Relaxed structures from a DFT study of W on Zr's site in a stack of orthorhombic Hf0.5Zr0.5O2 between W(001) electrodes with 6.0 more O per nm²

They can include metastable forms and reference structures, such as a clean host or a free molecule. Learned potentials proposed many of the starting structures, and made any amorphous part.

A periodic cell (Hf30O136W79Zr29), relaxed in r2SCAN:
274
Lattice="11.3919 0 0 0.3881 11.6729 0 0.3466 0.543 26.3883" pbc="T T T"
W 9.333 4.993 0.023
W 11.232 7.657 0.004
W 4.122 8.781 0.048
W 8.539 9.489 0.036
W 3.023 1.573 0.11
W 0.48 3.249 0.085
W 2.346 5.973 0.075
W 6.751 6.911 0.052
W 9.987 0.459 0.152
W 6.337 9.191 1.55
W 7.779 0.128 1.594
W 0.788 0.987 1.587
W 5.234 2.032 1.578
W 9.614 2.743 1.606
W 2.675 3.8 1.587
W 7.091 4.621 1.553
W 11.463 5.468 1.603
W 4.511 6.519 1.578
W 8.953 7.255 1.583
W 1.947 8.253 1.556
W 10.736 9.919 1.576
W 3.793 11.009 1.583
W 9.987 0.56 3.219
W 3.035 1.525 3.198
W 7.437 2.384 3.19
W 0.448 3.258 3.206
W 4.884 4.216 3.16
W 9.267 5.049 3.181
W 2.295 5.994 3.182
W 6.726 6.891 3.156
W 11.117 7.751 3.18
W 4.148 8.717 3.164
W 8.556 9.562 3.173
W 1.567 10.473 3.174
W 5.984 11.408 3.167
W 4.51 6.447 4.642
W 0.822 1.045 4.73
W 5.254 1.962 4.749
W 9.636 2.821 4.742
W 2.67 3.745 4.672
W 7.076 4.628 4.722
W 11.467 5.517 4.714
W 8.908 7.319 4.707
W 1.933 8.233 4.662
W 6.348 9.138 4.676
W 10.755 10.018 4.715
W 3.792 10.95 4.679
W 7.79 0.144 4.766
W 9.961 0.656 6.346
W 3.068 1.472 6.337
W 4.874 4.223 6.311
W 9.246 5.06 6.299
W 2.282 5.991 6.287
W 6.691 6.88 6.288
W 11.106 7.749 6.301
W 4.118 8.68 6.289
W 8.591 9.576 6.316
W 1.61 10.468 6.287
W 5.974 11.332 6.316
W 7.437 2.395 6.372
W 0.468 3.322 6.357
W 4.464 6.466 7.641
W 2.717 3.758 7.656
W 6.376 9.17 7.727
W 0.78 0.991 7.816
W 8.801 7.259 7.85
W 1.801 8.114 7.777
W 10.828 10.13 7.766
W 3.73 10.837 7.751
W 5.448 1.946 7.938
W 7.127 4.677 7.935
W 11.339 5.648 7.9
W 9.765 2.996 7.954
W 8.156 11.543 8.106
O 6.182 0.741 9.304
O 9.857 6.287 9.309
O 11.807 11.394 9.337
O 8.429 3.957 9.403
O 10.591 9.039 9.435
O 1.689 1.728 9.531
O 2.791 4.187 9.521
O 5.571 9.173 9.502
O 8.854 0.995 9.591
O 4.282 6.656 9.566
O 7.946 7.687 9.697
O 3.404 10.593 9.71
O 1.795 8.169 9.799
O 4.976 2.896 9.924
O 10.666 2.949 9.875
O 6.443 5.276 9.867
O 0.659 5.523 9.9
O 8.213 10.419 9.947
W 8.183 5.845 10.412
Zr 3.701 8.476 10.438
Zr 11.342 7.382 10.516
Zr 10.16 10.789 10.529
Zr 1.083 3.631 10.581
Zr 4.435 4.85 10.609
Zr 2.117 11.805 10.75
Zr 8.883 2.465 10.902
Zr 7.037 9.109 10.961
Zr 5.25 1.272 11.076
O 9.753 6.432 11.8
O 7.097 1.877 11.884
O 8.216 4.383 11.882
O 3.663 6.672 11.913
O 10.592 9.001 11.91
O 0.598 11.149 11.93
O 6.231 11.112 11.901
O 1.227 1.899 12.026
O 2.874 4.097 11.972
O 5.203 8.749 11.967
O 3.413 0.486 12.062
O 7.299 7.138 12.057
O 2.784 9.605 12.2
O 9.237 0.298 12.283
O 5.54 4.99 12.444
O 1.043 7.332 12.417
O 0.454 4.617 12.461
O 9.994 2.688 12.62
O 8.115 9.64 12.65
O 4.867 2.421 12.767
Hf 2.127 5.747 13.14
Hf 5.356 6.946 13.15
Hf 0.92 9.312 13.141
Hf 4.556 10.382 13.142
Hf 9.959 4.691 13.184
Hf 9.167 7.991 13.182
Hf 7.835 11.656 13.218
Hf 11.07 1.054 13.27
Hf 2.891 2.389 13.276
Hf 6.601 3.476 13.269
O 7.246 1.699 14.437
O 9.677 6.346 14.43
O 3.657 6.506 14.449
O 5.157 8.7 14.419
O 0.656 11 14.438
O 6.05 11.202 14.427
O 1.195 1.829 14.536
O 2.745 4.022 14.528
O 8.151 4.214 14.453
O 10.574 8.822 14.456
O 3.378 10.466 14.837
O 6.099 6.078 14.915
O 7.89 8.073 14.898
O 1.639 8.416 14.912
O 9.939 1.096 15.008
O 3.635 1.399 14.983
O 10.576 3.791 15.022
O 1.006 5.781 14.957
O 8.51 10.797 14.998
O 5.536 3.478 15.091
Zr 5.531 1.42 15.737
Zr 8.874 2.663 15.748
Zr 7.957 6.085 15.743
Zr 3.495 8.407 15.732
Zr 6.828 9.629 15.71
Zr 1.041 3.77 15.816
Zr 4.377 4.992 15.793
Zr 11.343 7.297 15.761
Zr 10.393 10.745 15.782
Zr 2.371 11.957 15.807
O 7.347 1.905 17.008
O 8.235 4.416 17.017
O 9.77 6.595 17.002
O 3.772 6.771 17.042
O 5.302 8.927 16.993
O 10.704 9.076 17.014
O 0.802 11.281 17.003
O 6.195 11.411 16.989
O 1.357 2.103 17.092
O 2.876 4.275 17.113
O 2.851 9.487 17.421
O 3.146 0.376 17.547
O 4.902 2.403 17.527
O 10.063 2.717 17.51
O 0.423 4.797 17.536
O 5.587 5.058 17.518
O 7.328 7.1 17.494
O 1.129 7.373 17.503
O 8.027 9.705 17.462
O 9.788 11.755 17.543
Hf 11.13 1.157 18.302
Hf 6.63 3.469 18.265
Hf 9.912 4.73 18.287
Hf 5.45 7.048 18.314
Hf 9.049 8.135 18.276
Hf 0.984 9.401 18.259
Hf 4.606 10.459 18.276
Hf 7.88 11.718 18.25
Hf 3.027 2.405 18.358
Hf 2.139 5.809 18.373
O 7.252 1.715 19.549
O 5.135 8.71 19.549
O 10.575 8.879 19.538
O 0.687 11.046 19.512
O 6.117 11.187 19.53
O 8.154 4.194 19.557
O 9.633 6.392 19.56
O 3.678 6.484 19.627
O 1.241 1.832 19.651
O 2.688 4.014 19.692
O 1.661 8.428 19.95
O 9.965 1.164 20.018
O 5.451 3.487 19.968
O 10.629 3.792 19.993
O 6.119 6.111 20.039
O 7.888 8.158 20.01
O 3.415 10.461 20.005
O 8.547 10.784 19.988
O 3.717 1.411 20.055
O 0.974 5.809 20.094
Zr 5.601 1.428 20.806
Zr 8.923 2.695 20.845
Zr 11.31 7.375 20.823
Zr 10.395 10.799 20.775
Zr 4.427 4.941 20.922
Zr 7.947 6.147 20.879
Zr 3.47 8.459 20.87
Zr 6.874 9.69 20.883
Zr 2.434 11.985 20.862
Zr 0.995 3.781 21.004
O 0.835 11.243 22.038
O 8.281 4.474 22.137
O 5.318 8.994 22.132
O 10.702 9.182 22.118
O 6.25 11.481 22.1
O 7.424 1.969 22.192
O 9.822 6.658 22.152
O 3.777 6.822 22.236
O 1.43 2.091 22.306
O 2.92 4.322 22.345
O 4.994 2.602 22.407
O 10.334 2.913 22.408
O 1.238 7.592 22.429
O 5.763 5.169 22.493
O 2.874 9.564 22.549
O 8.156 9.846 22.531
O 9.829 11.993 22.467
O 0.49 5.015 22.637
O 7.377 7.295 22.571
O 3.66 12.109 22.58
Hf 11.112 1.166 23.232
Hf 0.969 9.565 23.33
Hf 3.252 2.386 23.388
Hf 6.675 3.542 23.392
Hf 9.944 4.826 23.38
Hf 2.148 6.063 23.357
Hf 5.527 7.099 23.389
Hf 9.145 8.235 23.443
Hf 4.637 10.491 23.432
Hf 7.924 11.798 23.407
O 9.353 6.388 24.649
O 10.841 8.782 24.618
O 6.272 11.046 24.604
O 0.964 11.314 24.57
O 5.182 3.808 24.744
O 8.307 3.884 24.679
O 5.025 8.632 24.664
O 3.673 5.977 24.817
O 4.143 1.317 24.925
O 6.995 1.676 24.868
O 10.268 1.822 24.878
O 9.123 11.058 24.862
O 2.097 3.003 25.012
O 6.353 6.234 25.037
O 1.474 7.25 25.007
O 11.042 4.558 25.099
O 7.988 8.646 25.086
O 3.292 10.335 25.063
W 5.227 4.887 26.304
W 6.288 12.066 26.3
W 7.782 2.92 26.375
W 1.919 10.95 26.384

A periodic cell (Hf30O136W79Zr29), relaxed in r2SCAN:
274
Lattice="11.3919 0 0 0.3881 11.6729 0 0.3466 0.543 26.3883" pbc="T T T"
W 9.345 4.986 0.025
W 4.145 8.781 0.045
W 8.562 9.482 0.033
W 3.043 1.576 0.102
W 0.496 3.253 0.076
W 2.355 5.957 0.069
W 6.773 6.906 0.052
W 10.007 0.455 0.15
W 7.797 0.123 1.599
W 0.811 0.974 1.571
W 5.255 2.022 1.582
W 9.635 2.738 1.609
W 2.699 3.793 1.589
W 7.114 4.612 1.559
W 11.483 5.466 1.599
W 4.535 6.512 1.582
W 8.97 7.249 1.594
W 1.971 8.234 1.563
W 6.36 9.182 1.552
W 10.752 9.917 1.587
W 3.814 10.998 1.586
W 4.176 8.707 3.149
W 10.008 0.549 3.218
W 3.061 1.512 3.194
W 7.457 2.377 3.196
W 0.472 3.238 3.186
W 4.912 4.207 3.165
W 9.294 5.044 3.19
W 2.319 5.977 3.169
W 6.751 6.881 3.166
W 11.143 7.738 3.168
W 8.577 9.551 3.171
W 1.585 10.454 3.171
W 6.005 11.398 3.165
W 0.845 1.02 4.71
W 9.66 2.813 4.75
W 2.703 3.723 4.683
W 7.102 4.628 4.741
W 11.498 5.501 4.716
W 4.533 6.432 4.651
W 8.941 7.317 4.734
W 1.942 8.208 4.673
W 6.373 9.134 4.676
W 10.762 9.994 4.719
W 3.807 10.935 4.698
W 7.805 0.137 4.775
W 5.276 1.962 4.752
W 2.307 5.961 6.245
W 4.174 8.654 6.241
W 9.994 0.648 6.35
W 3.102 1.461 6.347
W 0.512 3.225 6.306
W 4.91 4.224 6.322
W 9.324 5.093 6.326
W 6.733 6.878 6.324
W 11.12 7.749 6.286
W 8.595 9.579 6.31
W 1.604 10.429 6.275
W 5.983 11.335 6.317
W 7.458 2.391 6.38
W 2.745 3.813 7.707
W 4.415 6.471 7.672
W 6.385 9.207 7.743
W 0.902 0.947 7.804
W 11.461 5.295 7.85
W 1.983 8.197 7.817
W 10.791 10.168 7.762
W 3.603 10.686 7.843
W 5.398 1.944 7.908
W 7.185 4.663 7.947
W 8.714 7.245 7.92
W 9.791 3.054 8.011
W 8.117 11.565 8.1
O 11.563 7.277 8.269
O 6.127 0.758 9.299
O 8.504 3.985 9.418
O 10.445 9.074 9.438
O 11.782 11.382 9.363
O 1.709 1.816 9.536
O 5.579 9.14 9.509
O 8.798 1.019 9.57
O 2.654 4.387 9.556
O 4.314 6.662 9.602
O 6.408 5.175 9.837
O 7.952 7.672 9.772
O 3.451 10.582 9.836
O 10.665 2.835 9.92
O 4.81 2.872 9.883
O 11.653 5.409 9.889
O 1.796 8.197 9.864
O 8.163 10.446 9.938
W 8.106 5.872 10.414
Zr 11.276 7.405 10.469
Zr 3.695 8.475 10.489
Zr 10.12 10.818 10.531
Zr 1.043 3.621 10.628
Zr 4.402 4.848 10.616
Zr 2.077 11.838 10.687
Zr 8.874 2.457 10.932
Zr 7.007 9.162 11.002
Zr 5.207 1.283 11.072
O 9.72 6.457 11.69
O 7.056 1.901 11.87
O 8.225 4.381 11.883
O 3.644 6.687 11.935
O 10.576 9.002 11.887
O 6.212 11.131 11.905
O 0.586 11.157 11.931
O 1.205 1.904 12.027
O 2.849 4.102 11.985
O 5.189 8.782 11.995
O 3.383 0.5 12.086
O 7.286 7.225 12.148
O 9.212 0.352 12.262
O 2.778 9.574 12.281
O 5.543 5.024 12.433
O 0.996 7.32 12.387
O 0.44 4.632 12.482
O 9.992 2.7 12.648
O 8.145 9.701 12.648
O 4.844 2.457 12.751
Hf 0.899 9.315 13.127
Hf 9.941 4.7 13.177
Hf 2.109 5.77 13.154
Hf 5.346 6.971 13.171
Hf 9.144 8.009 13.157
Hf 4.517 10.414 13.16
Hf 7.814 11.688 13.226
Hf 11.067 1.052 13.271
Hf 2.874 2.396 13.279
Hf 6.584 3.502 13.264
O 7.237 1.73 14.432
O 9.668 6.37 14.387
O 5.147 8.718 14.44
O 10.554 8.848 14.447
O 0.65 11.008 14.439
O 6.04 11.229 14.43
O 1.179 1.845 14.538
O 2.73 4.036 14.535
O 8.134 4.241 14.451
O 3.642 6.521 14.465
O 6.086 6.097 14.928
O 7.891 8.099 14.907
O 1.625 8.424 14.902
O 3.379 10.482 14.88
O 9.928 1.106 15.009
O 3.624 1.415 14.987
O 10.555 3.819 15.028
O 0.993 5.796 14.967
O 8.491 10.828 15.007
O 5.521 3.494 15.085
Zr 5.521 1.436 15.741
Zr 8.863 2.68 15.742
Zr 7.952 6.104 15.733
Zr 11.329 7.323 15.748
Zr 3.479 8.42 15.74
Zr 6.813 9.646 15.713
Zr 1.026 3.785 15.817
Zr 4.361 5.003 15.8
Zr 10.38 10.756 15.777
Zr 2.355 11.976 15.815
O 7.337 1.916 17.005
O 8.221 4.429 17.013
O 9.76 6.602 16.983
O 3.76 6.782 17.05
O 5.294 8.935 17.003
O 10.689 9.085 17.01
O 0.789 11.289 17.003
O 6.181 11.423 16.992
O 1.344 2.114 17.092
O 2.862 4.286 17.116
O 2.84 9.49 17.436
O 4.89 2.414 17.527
O 10.049 2.725 17.508
O 0.414 4.803 17.544
O 5.57 5.065 17.528
O 7.32 7.105 17.495
O 1.114 7.383 17.497
O 8.012 9.714 17.468
O 9.779 11.761 17.548
O 3.13 0.386 17.558
Hf 7.871 11.726 18.25
Hf 11.116 1.166 18.301
Hf 6.621 3.479 18.265
Hf 9.901 4.737 18.28
Hf 5.442 7.058 18.315
Hf 9.038 8.142 18.27
Hf 0.97 9.408 18.258
Hf 4.594 10.467 18.28
Hf 3.015 2.415 18.359
Hf 2.128 5.823 18.371
O 7.246 1.723 19.547
O 10.566 8.889 19.533
O 0.682 11.055 19.51
O 6.108 11.196 19.532
O 1.231 1.845 19.648
O 8.146 4.205 19.555
O 9.628 6.401 19.55
O 3.669 6.494 19.629
O 5.131 8.718 19.555
O 2.685 4.024 19.692
O 1.651 8.434 19.949
O 9.959 1.168 20.022
O 5.449 3.49 19.975
O 10.618 3.8 19.992
O 6.112 6.12 20.043
O 7.886 8.162 20.012
O 3.41 10.465 20.015
O 8.537 10.793 19.992
O 3.708 1.422 20.059
O 0.968 5.813 20.096
Zr 5.595 1.43 20.805
Zr 8.915 2.702 20.84
Zr 11.303 7.382 20.819
Zr 10.39 10.8 20.773
Zr 4.42 4.949 20.918
Zr 7.943 6.149 20.875
Zr 3.463 8.46 20.872
Zr 6.866 9.694 20.879
Zr 2.423 11.992 20.854
Zr 0.988 3.786 20.996
O 0.833 11.237 22.032
O 8.274 4.474 22.135
O 9.821 6.651 22.149
O 5.317 8.989 22.133
O 10.696 9.178 22.114
O 6.243 11.479 22.102
O 7.423 1.963 22.19
O 3.775 6.819 22.234
O 1.421 2.09 22.3
O 2.918 4.317 22.341
O 4.994 2.592 22.417
O 10.323 2.91 22.406
O 1.234 7.585 22.424
O 5.756 5.163 22.496
O 8.15 9.841 22.534
O 9.826 11.983 22.472
O 0.488 5.005 22.639
O 7.376 7.286 22.576
O 2.875 9.552 22.562
O 3.649 12.102 22.576
Hf 11.109 1.162 23.227
Hf 0.965 9.562 23.332
Hf 3.243 2.378 23.377
Hf 6.675 3.538 23.387
Hf 9.942 4.821 23.379
Hf 2.147 6.058 23.351
Hf 5.524 7.092 23.391
Hf 9.143 8.229 23.438
Hf 4.637 10.489 23.426
Hf 7.922 11.791 23.405
O 10.836 8.78 24.612
O 6.272 11.043 24.607
O 0.961 11.31 24.56
O 8.315 3.872 24.671
O 9.355 6.382 24.653
O 5.036 8.632 24.664
O 5.2 3.803 24.755
O 3.683 5.978 24.808
O 4.132 1.311 24.915
O 7.003 1.669 24.874
O 10.299 1.834 24.883
O 9.126 11.063 24.867
O 2.111 3.01 25.008
O 6.36 6.232 25.042
O 1.486 7.255 25
O 11.047 4.562 25.098
O 7.999 8.646 25.088
O 3.302 10.333 25.065
W 5.245 4.882 26.308
W 6.311 12.057 26.305
W 7.799 2.916 26.372
W 11.62 8.216 26.375
W 1.911 10.9 26.371

A periodic cell (Hf30O136W79Zr29), relaxed in r2SCAN:
274
Lattice="11.3919 0 0 0.3881 11.6729 0 0.3466 0.543 26.3883" pbc="T T T"
W 9.365 4.99 0.032
W 11.266 7.667 0.003
W 8.572 9.479 0.033
W 10.02 0.459 0.149
W 3.067 1.581 0.103
W 0.518 3.259 0.081
W 2.376 5.975 0.068
W 6.782 6.896 0.055
W 4.159 8.786 0.051
W 7.817 0.125 1.601
W 0.83 0.99 1.579
W 5.272 2.028 1.582
W 9.652 2.742 1.605
W 2.717 3.802 1.585
W 7.128 4.616 1.567
W 11.5 5.469 1.602
W 4.55 6.518 1.576
W 8.986 7.253 1.59
W 1.986 8.252 1.556
W 6.374 9.188 1.559
W 10.769 9.919 1.576
W 3.832 11.012 1.584
W 10.024 0.549 3.211
W 3.07 1.525 3.2
W 7.477 2.379 3.204
W 0.485 3.251 3.192
W 4.933 4.213 3.18
W 9.304 5.039 3.188
W 2.335 5.991 3.179
W 6.764 6.883 3.155
W 11.154 7.745 3.177
W 4.187 8.715 3.167
W 8.588 9.554 3.167
W 1.604 10.469 3.168
W 6.018 11.41 3.169
W 4.554 6.451 4.647
W 0.861 1.031 4.726
W 9.679 2.814 4.748
W 2.717 3.744 4.666
W 11.509 5.513 4.704
W 8.944 7.311 4.713
W 1.976 8.234 4.658
W 6.383 9.137 4.687
W 10.788 9.998 4.708
W 3.827 10.949 4.686
W 7.824 0.142 4.77
W 5.297 1.965 4.761
W 7.126 4.618 4.76
W 9.996 0.608 6.308
W 0.548 3.325 6.318
W 4.943 4.224 6.348
W 9.309 5.045 6.314
W 2.333 6.001 6.278
W 6.732 6.906 6.275
W 11.142 7.725 6.298
W 4.156 8.696 6.303
W 8.622 9.557 6.301
W 1.641 10.447 6.278
W 6.013 11.329 6.315
W 3.097 1.483 6.355
W 7.5 2.382 6.428
W 4.496 6.463 7.65
W 2.761 3.81 7.653
W 1.828 8.105 7.773
W 6.422 9.178 7.772
W 10.85 10.074 7.772
W 3.753 10.899 7.761
W 0.71 0.941 7.87
W 5.349 1.875 7.894
W 9.932 2.786 7.903
W 11.395 5.621 7.88
W 8.777 7.269 7.889
W 7.278 4.77 8.035
W 8.164 11.424 8.124
O 7.925 2.986 8.594
O 6.189 0.7 9.293
O 9.911 6.24 9.293
O 11.83 11.267 9.342
O 10.537 8.968 9.431
O 2.751 4.106 9.538
O 5.584 9.124 9.524
O 8.992 0.855 9.587
O 1.508 1.702 9.591
O 4.279 6.623 9.585
O 3.412 10.602 9.712
O 7.963 7.734 9.78
O 1.78 8.181 9.791
O 4.974 2.889 9.899
O 10.462 3.161 9.902
O 6.491 5.312 9.879
O 0.704 5.535 9.914
O 8.185 10.385 9.963
W 8.208 5.898 10.336
Zr 3.687 8.464 10.428
Zr 11.344 7.367 10.524
Zr 10.143 10.718 10.542
Zr 1.018 3.632 10.586
Zr 4.402 4.824 10.607
Zr 2.087 11.76 10.788
Zr 8.862 2.31 10.907
Zr 5.219 1.249 11.025
Zr 6.99 9.139 11.054
O 8.265 4.324 11.654
O 9.704 6.444 11.785
O 7.044 1.872 11.865
O 3.634 6.68 11.92
O 10.595 8.974 11.92
O 6.213 11.107 11.917
O 2.84 4.113 11.967
O 5.118 8.786 11.979
O 0.536 11.158 11.951
O 3.391 0.487 12.055
O 1.205 1.898 12.051
O 9.189 0.379 12.221
O 2.722 9.657 12.184
O 7.234 7.317 12.287
O 5.554 5.02 12.413
O 1.03 7.334 12.431
O 0.419 4.626 12.458
O 9.972 2.685 12.616
O 8.195 9.726 12.645
O 4.822 2.44 12.714
Hf 9.909 4.694 13.121
Hf 2.105 5.754 13.146
Hf 6.545 3.472 13.237
Hf 5.321 6.973 13.171
Hf 9.129 8 13.194
Hf 0.891 9.315 13.159
Hf 4.507 10.409 13.158
Hf 7.81 11.679 13.229
Hf 11.049 1.071 13.288
Hf 2.865 2.401 13.276
O 7.222 1.729 14.428
O 8.112 4.248 14.36
O 9.66 6.349 14.409
O 5.134 8.721 14.434
O 6.025 11.225 14.427
O 2.712 4.027 14.527
O 3.62 6.513 14.467
O 10.549 8.844 14.473
O 0.632 11.014 14.451
O 1.164 1.842 14.552
O 3.342 10.473 14.846
O 6.066 6.104 14.937
O 1.616 8.423 14.921
O 9.898 1.102 15.005
O 3.615 1.399 14.966
O 10.536 3.804 14.992
O 0.981 5.787 14.966
O 7.905 8.112 14.958
O 8.477 10.832 15.017
O 5.498 3.488 15.051
Zr 5.508 1.43 15.739
Zr 8.843 2.692 15.714
Zr 7.935 6.11 15.728
Zr 3.47 8.413 15.749
Zr 6.803 9.65 15.727
Zr 0.996 3.783 15.812
Zr 4.349 4.999 15.8
Zr 11.317 7.305 15.761
Zr 10.366 10.749 15.792
Zr 2.342 11.972 15.818
O 7.326 1.916 16.997
O 8.207 4.423 16.977
O 9.747 6.597 16.997
O 5.279 8.936 17.005
O 10.677 9.082 17.025
O 0.775 11.292 17.008
O 6.171 11.424 16.994
O 1.335 2.114 17.094
O 2.847 4.286 17.112
O 3.751 6.778 17.052
O 2.826 9.496 17.429
O 3.127 0.385 17.545
O 4.873 2.42 17.506
O 10.039 2.726 17.482
O 0.395 4.804 17.536
O 5.562 5.06 17.519
O 7.309 7.098 17.503
O 1.106 7.379 17.504
O 7.998 9.714 17.48
O 9.768 11.758 17.554
Hf 11.101 1.171 18.302
Hf 6.609 3.473 18.259
Hf 9.882 4.736 18.274
Hf 5.432 7.052 18.32
Hf 9.027 8.138 18.278
Hf 0.959 9.406 18.267
Hf 4.582 10.467 18.287
Hf 7.861 11.726 18.255
Hf 3.001 2.417 18.358
Hf 2.117 5.816 18.376
O 7.228 1.722 19.545
O 8.135 4.196 19.538
O 10.555 8.883 19.545
O 0.666 11.053 19.514
O 6.097 11.192 19.535
O 1.221 1.838 19.649
O 9.613 6.395 19.558
O 3.659 6.485 19.629
O 5.116 8.713 19.555
O 2.666 4.019 19.692
O 9.943 1.17 20.017
O 3.701 1.415 20.047
O 5.429 3.487 19.96
O 10.61 3.792 19.976
O 6.103 6.113 20.04
O 7.872 8.162 20.015
O 1.644 8.43 19.951
O 3.394 10.463 20.01
O 8.528 10.794 19.994
O 0.953 5.81 20.095
Zr 5.582 1.43 20.808
Zr 8.906 2.703 20.84
Zr 11.295 7.378 20.826
Zr 10.378 10.799 20.778
Zr 4.412 4.943 20.922
Zr 7.929 6.154 20.886
Zr 3.454 8.46 20.879
Zr 6.858 9.693 20.887
Zr 2.415 11.992 20.858
Zr 0.969 3.785 21.003
O 0.824 11.242 22.037
O 8.276 4.474 22.129
O 5.307 8.994 22.135
O 10.693 9.183 22.123
O 6.241 11.483 22.105
O 7.415 1.97 22.191
O 9.812 6.658 22.155
O 3.77 6.82 22.233
O 1.418 2.091 22.304
O 2.909 4.324 22.342
O 4.984 2.608 22.407
O 10.331 2.915 22.395
O 1.232 7.591 22.427
O 5.758 5.166 22.489
O 8.148 9.843 22.53
O 9.82 11.992 22.469
O 0.479 5.017 22.636
O 7.368 7.292 22.581
O 2.868 9.561 22.561
O 3.652 12.108 22.566
Hf 11.102 1.165 23.231
Hf 0.961 9.566 23.335
Hf 3.238 2.387 23.378
Hf 6.67 3.543 23.391
Hf 9.937 4.824 23.386
Hf 2.143 6.064 23.357
Hf 5.512 7.092 23.403
Hf 9.14 8.235 23.445
Hf 4.634 10.498 23.432
Hf 7.919 11.795 23.407
O 10.842 8.781 24.623
O 6.27 11.045 24.611
O 0.967 11.321 24.569
O 8.311 3.874 24.665
O 9.359 6.383 24.659
O 5.039 8.635 24.666
O 5.194 3.806 24.756
O 3.695 6.001 24.796
O 4.127 1.316 24.903
O 7.006 1.666 24.877
O 10.253 1.82 24.875
O 9.118 11.047 24.856
O 2.118 3.032 25.007
O 6.373 6.227 25.04
O 1.491 7.258 25.006
O 11.056 4.558 25.098
O 7.999 8.644 25.092
O 3.309 10.339 25.066
W 5.265 4.881 26.318
W 6.335 12.061 26.309
W 7.816 2.918 26.375
W 1.939 10.936 26.379
